Relaxed structures from a DFT study of the reaction Si-CH3 + NH3 → Si-NH2 + CH4 of one molecule with one Si-CH3 bond in porous organosilicate glass (SiCOH) with two methyl groups to three Si (modelled as Si27C18O45H54)

They can include metastable forms, forms that only their symmetry keeps from distorting, and reference structures, such as a clean host or a free molecule. Many lattices were held, and may come from another functional. Learned potentials proposed many of the starting structures, and made any amorphous part.

A cell of the film with the gas or its products, at a minimum along the reaction's path (18 C, 57 H, 1 N, 45 O and 27 Si atoms), relaxed in r2SCAN+rVV10:
148
Lattice="12.8993 0.5674 -0.1927 0.5635 13.8189 0.6323 -0.2116 0.6282 13.1266" pbc="T T T"
Si 7.698 0.441 0.041
H 7.029 5.584 0.247
O 0.912 3.117 0.345
C 7.627 2.251 0.356
H 3.977 0.592 0.503
H 6.604 2.608 0.503
O 10.206 6.854 0.459
O 1.124 12.489 0.713
O 7.014 10.884 0.882
O 9.753 13.693 0.997
O 2.006 6.277 1.135
H 8.204 2.509 1.25
C 6.891 5.706 1.324
O 0.914 0.817 1.605
H 6.009 5.149 1.643
H 6.751 6.764 1.558
O 11.165 11.55 1.569
O 7.192 13.452 1.598
Si 0.598 2.388 1.745
H 7.774 5.328 1.843
O 12.449 6.853 1.866
H 4.405 12.026 1.86
O 11.945 3.22 1.96
Si 10.825 6.784 1.967
Si 6.832 11.936 2.102
Si 10.765 13.048 2.071
O 12.109 13.93 2.149
H 1.013 9.027 2.177
Si 0.817 13.148 2.168
Si 1.098 6.608 2.445
O 10.44 5.324 2.602
H 10.441 9.11 2.667
C 5.098 11.892 2.697
O 1.541 3.016 2.911
H 9.034 8.095 3.01
C 10.129 8.121 3.014
C 1.307 8.348 2.985
Si 11.258 4.059 3.176
H 4.875 10.93 3.168
H 2.347 8.557 3.253
O 7.887 11.524 3.277
H 2.518 11.802 3.327
H 7.219 2.708 3.388
H 4.913 12.682 3.432
H 0.896 11.128 3.52
C 1.47 12.06 3.493
O 10.091 12.978 3.534
O 1.564 5.586 3.629
H 5.639 2.097 3.899
H 0.684 8.567 3.857
O 10.247 3.115 3.995
Si 1.189 4.087 4.092
H 10.461 7.999 4.051
O 12.474 4.554 4.153
C 6.623 2.418 4.258
Si 8.832 12.309 4.345
H 1.382 12.537 4.472
H 12.64 1.313 4.557
H 11.938 13.948 4.795
H 2.425 0.765 4.875
C 11.723 0.835 4.919
H 6.48 3.311 4.876
O 7.949 13.505 4.996
Si 7.444 1.072 5.208
H 10.056 10.354 5.174
Si 10.431 2.098 5.269
O 1.995 3.727 5.43
O 8.998 1.411 5.539
C 9.475 11.164 5.626
H 3.93 1.193 5.708
C 2.857 1.028 5.847
H 8.661 10.72 6.206
H 10.127 11.704 6.32
Si 2.052 2.527 6.546
H 12.55 14.102 6.459
O 6.698 0.826 6.628
O 10.818 2.983 6.574
H 12.3 5.688 6.676
O 0.528 2.183 6.988
H 3.3 13.991 7.151
Si 12.098 3.391 7.486
C 12.232 5.217 7.662
O 2.851 3.119 7.825
H 8.118 3.339 7.893
Si 6.645 1.381 8.152
H 11.36 5.634 8.176
O 5.262 2.208 8.33
H 0.222 4.919 8.433
H 11.948 12.566 8.36
H 9.02 1.959 8.516
C 8.06 2.48 8.571
O 11.885 2.66 8.927
Si 3.889 2.734 9.009
H 10.318 12.561 9.067
C 11.35 12.893 9.217
H 11.365 13.988 9.237
H 4.55 5.056 9.408
H 7.936 2.856 9.592
O 7.192 13.893 9.759
O 3.249 1.522 9.891
C 4.204 4.23 10.037
H 9.555 6.113 10.084
Si 12.106 2.847 10.518
H 3.293 4.554 10.551
O 12.3 10.592 10.64
H 4.974 4.041 10.793
H 8.507 7.325 10.839
Si 12.044 12.206 10.767
O 0.03 3.678 10.931
H 9.845 3.643 11.048
C 9.175 6.483 11.042
H 3.661 7.532 11.037
H 9.977 1.884 11.234
O 0.136 1.093 11.29
O 0.564 12.331 11.341
Si 6.956 13.495 11.299
C 10.493 2.837 11.404
O 11.355 8.251 11.421
H 8.592 5.683 11.51
O 7.498 11.991 11.533
O 5.389 13.543 11.681
Si 12.328 9.477 11.816
O 1.256 5.788 11.912
H 6.32 9.193 11.899
Si 4.062 14.46 11.87
O 11.013 12.425 12.028
Si 10.556 7.017 12.127
C 3.593 7.411 12.122
O 2.839 13.408 12.056
Si 0.175 4.631 12.225
O 7.751 14.566 12.233
O 0.931 8.392 12.256
N 7.245 9.386 12.264
Si 1.246 13.444 12.287
O 11.625 5.817 12.392
H 4.238 6.578 12.416
H 10.624 2.954 12.486
H 4.498 2.436 12.579
H 7.856 3.426 12.643
H 3.972 8.321 12.599
C 3.64 1.765 12.69
Si 1.863 7.115 12.651
H 2.742 2.387 12.772
H 7.594 8.603 12.806
Si 7.675 10.941 12.761
O 11.776 10.188 13.184
O 9.224 10.863 13.225
Si 10.725 11.427 13.281

A cell of the film after the reaction, with the volatile product taken out (17 C, 53 H, 1 N, 45 O and 27 Si atoms), relaxed in r2SCAN+rVV10:
143
Lattice="12.8993 0.5674 -0.1927 0.5635 13.8189 0.6323 -0.2116 0.6282 13.1266" pbc="T T T"
Si 7.696 0.442 0.06
O 0.898 3.11 0.345
C 7.641 2.247 0.408
H 3.95 0.572 0.499
O 10.194 6.841 0.452
H 6.622 2.607 0.568
O 1.126 12.493 0.702
O 7.019 10.878 0.882
O 9.749 13.679 1.001
O 2.013 6.314 1.145
H 8.227 2.482 1.303
O 0.909 0.812 1.607
O 11.161 11.539 1.578
O 7.188 13.443 1.607
Si 0.588 2.382 1.745
O 12.446 6.811 1.838
H 4.409 12.023 1.871
O 11.934 3.211 1.959
Si 10.82 6.765 1.957
Si 6.835 11.924 2.106
Si 10.765 13.039 2.076
O 12.11 13.919 2.147
H 0.916 9.022 2.209
Si 0.819 13.141 2.161
Si 1.08 6.605 2.445
O 10.424 5.313 2.6
H 10.523 9.098 2.668
C 5.103 11.867 2.704
O 1.528 3.012 2.911
H 9.069 8.146 2.988
C 10.163 8.121 3.005
C 1.227 8.344 3.01
H 4.88 10.892 3.15
Si 11.244 4.049 3.174
H 2.256 8.586 3.293
O 7.895 11.513 3.277
H 2.524 11.783 3.295
H 7.28 2.726 3.423
H 0.903 11.115 3.505
C 1.479 12.045 3.475
H 4.921 12.638 3.46
O 10.091 12.977 3.54
O 1.55 5.583 3.627
H 5.68 2.161 3.933
H 0.586 8.527 3.879
O 10.24 3.097 3.995
H 10.478 7.979 4.044
Si 1.175 4.084 4.091
O 12.46 4.549 4.151
C 6.677 2.441 4.29
Si 8.831 12.305 4.348
H 12.658 1.321 4.517
H 1.407 12.518 4.458
H 11.971 13.93 4.79
H 2.419 0.747 4.894
C 11.757 0.831 4.901
H 6.57 3.327 4.925
O 7.938 13.499 4.991
Si 7.464 1.059 5.215
H 10.058 10.356 5.182
Si 10.446 2.071 5.26
O 1.981 3.727 5.429
O 9.028 1.356 5.537
C 9.476 11.166 5.633
H 3.932 1.217 5.689
C 2.865 1.034 5.853
H 8.663 10.722 6.215
H 10.128 11.709 6.325
H 12.609 14.113 6.442
Si 2.05 2.53 6.546
O 6.717 0.82 6.636
O 10.819 2.953 6.57
H 12.259 5.674 6.647
O 0.53 2.181 6.995
H 3.34 14.007 7.174
Si 12.092 3.382 7.481
C 12.194 5.212 7.637
O 2.851 3.127 7.822
H 8.088 3.38 7.893
H 11.306 5.613 8.139
Si 6.653 1.394 8.152
O 5.263 2.212 8.317
H 0.171 4.94 8.413
H 11.915 12.576 8.362
H 9.025 2.009 8.483
C 8.057 2.512 8.56
O 11.882 2.664 8.928
Si 3.891 2.736 9.003
H 10.292 12.564 9.082
C 11.324 12.899 9.224
H 11.334 13.994 9.246
H 4.546 5.059 9.407
H 7.944 2.875 9.588
O 7.21 13.916 9.771
O 3.255 1.52 9.882
C 4.203 4.23 10.034
H 9.546 6.056 10.099
Si 12.115 2.853 10.517
H 3.289 4.549 10.547
O 12.291 10.598 10.64
H 4.972 4.043 10.792
H 8.544 7.351 10.774
Si 12.033 12.212 10.768
O 0.038 3.687 10.925
C 9.17 6.49 11.03
H 3.643 7.548 11.029
H 9.858 3.649 11.064
H 9.988 1.889 11.239
O 0.152 1.103 11.284
O 0.554 12.343 11.329
Si 6.964 13.514 11.308
C 10.507 2.84 11.412
O 11.351 8.254 11.419
H 8.542 5.743 11.526
O 7.521 12.016 11.542
O 5.393 13.541 11.675
Si 12.325 9.48 11.812
O 1.26 5.79 11.936
H 6.329 9.212 11.854
Si 4.063 14.455 11.86
O 11.013 12.427 12.04
O 2.841 13.4 12.037
Si 10.552 7.016 12.117
C 3.589 7.423 12.114
Si 0.173 4.633 12.227
O 0.93 8.396 12.245
N 7.247 9.402 12.233
O 7.74 14.595 12.248
Si 1.248 13.447 12.275
O 11.619 5.815 12.38
H 4.237 6.587 12.395
H 10.642 2.951 12.494
H 4.499 2.414 12.593
H 3.973 8.331 12.588
C 3.632 1.752 12.687
H 7.871 3.431 12.701
Si 1.864 7.126 12.658
H 2.74 2.383 12.76
H 7.606 8.609 12.752
Si 7.681 10.948 12.756
O 11.779 10.187 13.184
O 9.227 10.851 13.225
Si 10.725 11.422 13.287

A cell of the film after the reaction, with the volatile product taken out (17 C, 53 H, 1 N, 45 O and 27 Si atoms), relaxed in r2SCAN+rVV10:
143
Lattice="12.8993 0.5674 -0.1927 0.5635 13.8189 0.6323 -0.2116 0.6282 13.1266" pbc="T T T"
Si 7.753 0.355 0.024
O 0.965 3.027 0.322
C 7.704 2.152 0.404
O 10.276 6.771 0.413
H 4.001 0.487 0.469
H 6.682 2.536 0.468
O 1.192 12.401 0.677
O 7.095 10.77 0.858
O 9.801 13.578 0.963
O 2.096 6.225 1.102
H 8.199 2.351 1.36
O 11.225 11.444 1.536
O 7.235 13.347 1.549
O 0.963 0.724 1.58
Si 0.651 2.295 1.721
O 12.528 6.735 1.8
H 4.458 11.915 1.783
O 11.999 3.128 1.939
Si 10.903 6.695 1.918
Si 10.82 12.941 2.037
Si 6.881 11.834 2.062
Si 0.872 13.053 2.133
O 12.162 13.827 2.109
H 1.027 8.94 2.16
Si 1.165 6.521 2.404
O 10.501 5.244 2.562
H 10.621 9.028 2.643
C 5.139 11.775 2.629
O 1.595 2.92 2.888
H 9.154 8.086 2.935
C 10.247 8.052 2.966
C 1.325 8.26 2.965
Si 11.316 3.982 3.147
H 4.913 10.807 3.086
H 2.355 8.491 3.253
O 7.92 11.447 3.261
H 2.573 11.699 3.28
H 4.941 12.557 3.37
H 7.34 2.809 3.504
H 0.952 11.028 3.478
C 1.527 11.959 3.452
O 10.146 12.871 3.5
O 1.635 5.498 3.585
H 0.682 8.452 3.829
H 5.743 2.156 3.908
O 10.306 3.045 3.977
H 10.547 7.897 4.008
Si 1.249 4.005 4.059
O 12.533 4.484 4.12
C 6.716 2.44 4.323
Si 8.858 12.262 4.313
H 1.446 12.432 4.435
H 12.712 1.245 4.486
H 12.012 13.87 4.749
H 2.466 0.665 4.868
O 7.98 13.502 4.891
H 6.554 3.271 5.017
Si 7.514 1.019 5.178
Si 10.503 2.009 5.235
H 10.002 10.308 5.256
O 2.053 3.652 5.401
O 9.081 1.299 5.5
C 12.368 14.581 5.498
H 3.985 1.129 5.655
C 9.456 11.167 5.658
C 2.918 0.953 5.824
H 8.625 10.794 6.264
H 10.132 11.721 6.318
H 12.65 14.033 6.402
Si 2.111 2.454 6.517
O 6.784 0.716 6.597
O 10.878 2.878 6.553
H 12.293 5.601 6.649
O 0.588 2.113 6.959
H 3.39 13.928 7.147
Si 12.154 3.302 7.462
C 12.245 5.131 7.636
O 2.91 3.042 7.799
H 8.146 3.291 7.868
Si 6.713 1.297 8.112
H 11.36 5.52 8.151
O 5.319 2.11 8.267
H 11.985 12.487 8.325
H 0.227 4.864 8.405
H 9.081 1.917 8.456
C 8.112 2.418 8.529
O 11.956 2.568 8.903
Si 3.957 2.639 8.97
H 10.361 12.47 9.044
C 11.393 12.808 9.187
H 11.4 13.903 9.21
H 4.627 4.955 9.38
H 7.991 2.774 9.559
O 7.268 13.823 9.736
O 3.324 1.421 9.848
C 4.29 4.124 10.008
H 9.625 5.972 10.063
Si 12.184 2.76 10.492
H 3.387 4.444 10.538
O 12.369 10.509 10.6
H 8.617 7.262 10.736
Si 12.1 12.122 10.731
H 5.071 3.927 10.75
O 0.106 3.594 10.901
H 9.922 3.547 11.03
C 9.246 6.404 10.995
H 3.704 7.448 10.972
H 10.059 1.789 11.21
O 0.226 1.014 11.263
O 0.616 12.256 11.302
Si 7.031 13.436 11.278
C 10.573 2.742 11.382
O 11.43 8.164 11.373
H 8.62 5.654 11.488
O 7.603 11.946 11.525
O 5.46 13.449 11.65
H 6.392 9.16 11.763
Si 12.403 9.389 11.771
Si 4.128 14.362 11.831
O 1.332 5.697 11.9
O 11.072 12.327 11.997
O 2.908 13.303 12.012
Si 10.627 6.933 12.08
C 3.663 7.327 12.059
Si 0.243 4.544 12.199
O 1.008 8.305 12.204
N 7.303 9.326 12.169
O 7.8 14.533 12.206
O 11.691 5.73 12.35
H 4.314 6.492 12.335
Si 1.315 13.356 12.251
H 10.705 2.856 12.465
H 4.054 8.237 12.524
H 4.561 2.323 12.564
Si 1.941 7.035 12.615
C 3.692 1.664 12.654
H 2.8 2.298 12.719
H 7.638 8.517 12.677
Si 7.752 10.858 12.721
H 8.03 3.342 12.761
O 11.856 10.094 13.143
O 9.298 10.741 13.188
Si 10.792 11.323 13.247

A cell of the film after the gas was taken out (18 C, 54 H, 45 O and 27 Si atoms), relaxed in r2SCAN+rVV10:
144
Lattice="12.8993 0.5674 -0.1927 0.5635 13.8189 0.6323 -0.2116 0.6282 13.1266" pbc="T T T"
H 8.294 2.725 0.023
O 0.991 2.911 0.457
H 4.039 0.456 0.624
O 10.318 6.684 0.571
C 7.777 2.104 0.761
O 1.238 12.309 0.808
Si 8.325 14.172 0.843
H 6.769 2.504 0.908
O 7.178 10.691 1.02
O 9.795 13.499 1.052
O 2.108 6.096 1.245
O 0.957 0.62 1.732
H 8.32 2.199 1.707
O 11.155 11.335 1.66
O 7.241 13.283 1.673
H 4.472 11.826 1.83
Si 0.663 2.195 1.861
O 12.554 6.668 1.98
O 12.012 3.052 2.068
Si 10.928 6.624 2.08
Si 10.8 12.853 2.137
Si 6.891 11.774 2.195
O 12.163 13.706 2.197
H 1.109 8.839 2.306
Si 0.878 12.946 2.259
Si 1.203 6.42 2.557
O 10.526 5.173 2.723
C 5.129 11.69 2.696
H 10.632 8.958 2.789
O 1.611 2.816 3.025
H 9.164 8.014 3.068
C 10.257 7.983 3.115
C 1.41 8.157 3.107
H 4.901 10.717 3.143
Si 11.335 3.9 3.285
H 2.449 8.371 3.375
O 7.884 11.418 3.439
H 2.557 11.58 3.418
H 4.898 12.465 3.434
H 0.93 10.922 3.611
C 1.512 11.849 3.586
O 10.122 12.832 3.602
H 7.382 2.833 3.681
O 1.666 5.39 3.734
H 0.787 8.365 3.983
H 5.777 2.215 4.106
O 10.319 2.957 4.103
Si 1.272 3.897 4.2
H 10.545 7.838 4.162
O 12.557 4.38 4.263
C 6.766 2.464 4.505
Si 8.846 12.251 4.454
H 12.733 1.164 4.628
H 1.43 12.324 4.567
H 12.023 13.807 4.869
O 7.979 13.507 5.018
H 2.522 0.532 5.103
H 6.639 3.287 5.217
Si 7.533 1.008 5.328
Si 10.528 1.94 5.372
H 9.999 10.314 5.416
O 2.073 3.537 5.54
C 12.383 14.503 5.63
O 9.106 1.238 5.66
C 9.463 11.183 5.811
H 4.039 1.062 5.853
C 2.979 0.867 6.041
H 8.64 10.824 6.436
H 10.151 11.747 6.449
H 12.657 13.939 6.527
O 6.793 0.71 6.744
Si 2.135 2.369 6.684
O 10.914 2.826 6.673
H 12.413 5.517 6.79
O 0.614 2.004 7.118
H 3.479 13.866 7.396
Si 12.184 3.224 7.602
C 12.322 5.05 7.775
H 8.142 3.343 7.89
O 2.898 3.015 7.961
Si 6.732 1.346 8.239
H 11.438 5.47 8.267
O 5.324 2.133 8.395
H 9.091 2.009 8.546
H 12.084 12.414 8.47
C 8.117 2.504 8.595
H 0.299 4.753 8.565
O 11.942 2.494 9.039
Si 3.964 2.636 9.122
H 10.452 12.382 9.171
C 11.481 12.722 9.329
H 11.481 13.818 9.364
H 4.619 4.957 9.529
H 7.992 2.912 9.604
O 7.328 13.91 9.908
O 3.356 1.409 10.006
C 4.287 4.123 10.156
H 9.655 5.824 10.249
Si 12.181 2.663 10.629
H 3.382 4.438 10.686
O 12.41 10.405 10.743
H 5.069 3.931 10.898
H 8.617 7.095 10.91
Si 12.175 12.023 10.873
O 0.113 3.49 11.043
H 3.757 7.342 11.14
H 7.505 9.16 11.112
H 9.927 3.457 11.2
C 9.276 6.265 11.176
O 0.215 0.9 11.375
H 10.058 1.697 11.358
O 0.706 12.133 11.442
C 10.579 2.645 11.533
O 11.438 8.073 11.516
Si 7.084 13.543 11.452
H 8.674 5.512 11.693
O 7.761 12.111 11.745
O 5.508 13.448 11.796
Si 12.429 9.285 11.916
H 5.963 9.534 11.889
O 1.371 5.578 12.033
Si 4.165 14.346 11.985
C 7.031 9.38 12.073
O 11.151 12.249 12.14
Si 10.657 6.838 12.243
C 3.691 7.222 12.225
O 2.956 13.273 12.156
Si 0.271 4.437 12.34
O 1.026 8.183 12.35
Si 1.36 13.268 12.383
O 7.757 14.703 12.381
O 11.733 5.645 12.508
H 4.346 6.395 12.518
H 10.726 2.745 12.615
H 4.588 2.304 12.725
H 4.068 8.135 12.694
H 7.15 8.509 12.724
C 3.722 1.64 12.815
Si 1.967 6.917 12.759
Si 7.777 10.882 12.811
H 2.828 2.268 12.888
O 9.332 10.603 13.193
O 11.889 10.003 13.287
Si 10.809 11.22 13.355

A cell of the film with the gas or its products, at a minimum along the reaction's path (18 C, 57 H, 1 N, 45 O and 27 Si atoms), relaxed in r2SCAN+rVV10:
148
Lattice="13.2797 -0.2623 0.3669 -0.2554 13.3476 0.0317 0.3638 0.0324 12.6453" pbc="T T T"
Si 6.699 3.301 0.347
O 3.416 0.494 0.54
O 10.135 1.526 0.51
O 8.293 3.407 0.582
O 4.987 8.995 0.605
O 4.221 6.505 0.733
Si 3.702 8.033 0.827
O 6.688 10.976 0.768
Si 12.042 4.654 1.043
Si 12.124 12.316 1.068
Si 7.436 12.353 1.119
O 11.838 8.268 1.318
H 1.369 2.503 1.422
Si 9.562 2.768 1.359
O 10.704 3.879 1.537
O 6.603 0.102 1.569
O 6.008 2.656 1.66
H 12.55 1.286 1.768
H 2.902 3.278 1.828
H 0.668 5.958 1.811
O 12.083 10.86 1.769
Si 3.075 0.865 2.083
C 2.209 2.481 2.122
O 0.684 9.414 2.182
C 12.399 0.325 2.27
O 3.05 8.268 2.277
Si 12.385 9.388 2.338
O 8.51 12.095 2.297
Si 5.996 1.278 2.502
C 13.028 5.193 2.498
H 11.435 0.37 2.787
O 9.124 2.247 2.819
H 0.033 4.602 2.755
O 1.981 13.014 2.815
O 4.483 0.941 2.916
H 13.193 0.177 3.005
H 1.834 2.71 3.125
H 12.451 5.895 3.11
Si 1.964 9.115 3.139
O 2.647 10.542 3.533
O 11.608 9.185 3.743
O 6.86 1.423 3.861
Si 8.593 11.992 3.922
Si 2.099 11.975 4.066
Si 8.456 1.625 4.159
H 6.925 10.217 4.244
O 9.896 11.119 4.288
H 6.174 11.812 4.275
H 1.025 7.215 4.373
O 9.09 0.156 4.462
C 1.495 8.166 4.64
C 7.052 11.245 4.6
O 0.576 11.769 4.6
H 11.695 0.087 4.909
Si 10.728 9.876 4.915
H 8.94 8.198 4.952
H 4.236 12.626 5.089
H 2.376 7.946 5.251
H 0.792 8.728 5.265
H 8.275 3.719 5.404
C 3.193 12.593 5.409
C 8.717 2.736 5.591
H 3.171 0.257 5.688
C 9.634 8.617 5.686
H 7.053 11.232 5.694
H 9.786 2.873 5.783
C 12.153 0.012 5.895
H 12.849 0.85 6.016
H 10.229 7.791 6.09
O 11.719 10.492 6.055
Si 12.76 11.747 6.138
H 3.113 11.934 6.281
H 8.26 2.32 6.494
H 9.051 9.045 6.507
H 11.362 0.122 6.642
O 0.22 11.929 7.22
H 1.87 1.401 7.501
H 12.305 9.04 7.518
H 10.237 1.924 8.031
H 11.716 2.89 7.955
H 3.1 3.903 8.079
H 2.974 0.211 8.219
C 2.016 0.722 8.348
H 6.281 0.865 8.308
H 12.083 7.631 8.332
N 12.667 8.463 8.278
Si 0.363 12.881 8.53
C 10.983 2.448 8.636
H 4.495 4.862 8.579
H 7.11 2.391 8.667
H 0.355 4.696 8.679
C 3.483 4.56 8.868
H 2.858 5.457 8.887
H 1.582 8.875 8.859
O 12.49 0.069 9.025
C 6.841 1.411 9.074
H 12.494 8.994 9.13
H 10.469 3.258 9.163
H 7.769 0.868 9.284
H 2.084 1.32 9.261
H 2.81 7.713 9.37
H 3.179 9.442 9.402
C 2.389 8.702 9.579
Si 11.748 1.268 9.822
O 0.57 11.908 9.816
H 0.597 5.857 9.998
H 6.253 6.031 9.995
C 13.344 4.685 10.071
H 12.275 4.924 10.073
H 5.459 9.826 10.201
H 5.027 7.268 10.323
O 4.461 2.377 10.358
H 6.497 11.25 10.398
Si 3.489 3.67 10.485
H 10.921 7.711 10.47
Si 5.867 1.605 10.619
O 10.548 0.615 10.711
H 7.149 9.633 10.694
O 12.842 1.974 10.8
C 5.819 6.664 10.776
C 6.26 10.262 10.805
O 1.992 3.164 10.864
Si 0.411 3.556 10.868
H 6.604 7.34 11.126
O 2.785 12.499 11.087
O 5.489 0.137 11.214
H 11.206 9.302 11.208
Si 1.801 8.804 11.317
Si 1.305 11.859 11.254
C 10.995 8.248 11.419
O 0.492 7.869 11.553
O 6.769 2.426 11.691
O 4.041 4.61 11.69
O 1.38 10.322 11.727
H 10.018 8.202 11.911
Si 4.012 12.838 12.088
Si 5.204 5.637 12.178
Si 10.338 0.223 12.261
O 2.988 8.316 12.301
O 0.514 12.702 12.376
Si 12.264 7.528 12.539
O 8.592 12.952 12.469
Si 5.782 10.433 12.575
O 13.276 3.675 12.757
O 6.463 4.808 12.783
O 11.934 5.957 12.789
O 4.526 11.458 12.752
O 11.175 12.478 12.751

A cell of the film with the gas or its products, at a minimum along the reaction's path (18 C, 57 H, 1 N, 45 O and 27 Si atoms), relaxed in r2SCAN+rVV10:
148
Lattice="13.2797 -0.2623 0.3669 -0.2554 13.3476 0.0317 0.3638 0.0324 12.6453" pbc="T T T"
O 4.21 11.448 0.245
Si 6.68 3.331 0.393
O 10.163 1.613 0.506
O 3.403 0.496 0.631
O 8.274 3.44 0.622
O 4.209 6.554 0.714
Si 3.753 8.099 0.822
O 5.077 9.032 0.782
O 6.759 11.027 0.842
Si 12.02 4.702 1.064
Si 12.103 12.371 1.101
Si 7.48 12.419 1.187
O 11.73 8.333 1.3
Si 9.559 2.819 1.384
H 1.391 2.552 1.498
O 10.674 3.952 1.581
O 6.627 0.142 1.652
O 5.992 2.689 1.71
H 12.556 1.338 1.802
H 0.655 6.007 1.823
O 11.997 10.919 1.804
H 2.942 3.31 1.86
O 0.604 9.459 2.148
Si 3.08 0.901 2.169
C 2.242 2.533 2.185
O 2.951 8.283 2.202
C 12.389 0.379 2.303
Si 12.299 9.432 2.331
O 8.575 12.182 2.353
C 13.015 5.245 2.513
Si 6.004 1.32 2.57
H 11.424 0.44 2.818
O 9.134 2.253 2.831
H 0.015 4.656 2.774
O 1.961 13.086 2.931
H 13.179 0.221 3.04
O 4.496 0.965 2.992
H 12.436 5.95 3.121
Si 1.897 9.152 3.076
H 1.888 2.793 3.188
O 2.607 10.564 3.471
O 11.551 9.21 3.749
O 6.872 1.496 3.923
Si 8.621 12.06 3.981
Si 2.093 11.968 4.11
Si 8.474 1.687 4.199
H 6.924 10.298 4.216
H 0.957 7.261 4.329
H 6.197 11.903 4.279
O 9.91 11.182 4.385
O 9.097 0.22 4.54
C 1.422 8.217 4.588
C 7.059 11.312 4.606
O 0.587 11.733 4.676
H 8.829 8.312 4.93
H 11.731 0.041 4.951
Si 10.706 9.886 4.955
H 4.263 12.536 5.113
H 2.294 8.018 5.22
H 0.703 8.807 5.166
H 8.342 3.829 5.364
C 3.228 12.496 5.458
C 8.761 2.844 5.59
C 9.568 8.632 5.671
H 7.037 11.268 5.699
H 3.223 0.144 5.797
H 9.832 2.966 5.777
C 12.147 -0.047 5.955
H 10.131 7.747 5.981
H 12.836 0.791 6.114
O 11.732 10.423 6.108
Si 12.758 11.692 6.208
H 3.164 11.794 6.296
H 8.295 2.476 6.509
H 9.034 9.02 6.545
H 11.326 0.053 6.669
H 13.091 7.167 7.146
O 0.21 11.885 7.295
H 1.862 1.372 7.486
H 12.272 8.533 7.509
H 11.775 2.873 7.93
H 11.633 7.072 7.876
N 12.503 7.601 7.856
H 10.285 1.923 7.992
H 3.061 3.881 8.13
H 2.968 0.213 8.252
C 2.005 0.721 8.356
H 6.262 0.837 8.383
C 11.022 2.452 8.603
H 4.492 4.801 8.604
Si 0.361 12.874 8.58
H 7.064 2.382 8.717
H 0.356 4.728 8.72
C 3.475 4.533 8.907
H 2.878 5.449 8.929
H 1.198 8.778 9.017
O 12.487 0.06 9.074
C 6.814 1.403 9.139
H 10.505 3.278 9.103
H 2.812 9.489 9.24
H 2.062 1.349 9.25
H 2.591 7.734 9.319
H 7.754 0.881 9.351
C 2.135 8.696 9.579
Si 11.748 1.288 9.829
O 0.599 11.941 9.885
H 0.621 5.879 10.04
H 6.252 5.994 9.996
C 13.35 4.717 10.114
H 12.288 4.983 10.114
H 11.713 7.868 10.223
H 5.006 7.223 10.285
O 4.429 2.355 10.423
H 5.409 9.799 10.366
Si 3.472 3.66 10.535
H 6.449 11.233 10.477
O 10.522 0.678 10.714
Si 5.846 1.604 10.687
O 12.831 2.001 10.812
C 5.805 6.643 10.756
H 7.126 9.626 10.776
O 1.971 3.176 10.923
Si 0.393 3.58 10.906
C 6.24 10.252 10.916
H 6.579 7.341 11.089
H 11.639 9.382 11.134
C 11.427 8.307 11.184
O 2.812 12.455 11.194
O 5.489 0.143 11.311
H 10.349 8.187 11.331
Si 1.308 11.864 11.331
Si 1.835 8.825 11.388
O 6.743 2.453 11.742
O 4.034 4.611 11.727
O 1.326 10.318 11.789
O 0.693 7.783 11.888
Si 5.195 5.653 12.186
O 3.213 8.506 12.179
Si 4.026 12.832 12.196
Si 10.343 0.302 12.273
O 0.525 12.718 12.45
O 8.601 13.038 12.525
Si 12.364 7.548 12.565
Si 5.833 10.461 12.699
O 11.191 12.563 12.744
O 13.234 3.695 12.79
O 6.447 4.839 12.824
O 11.92 6 12.798
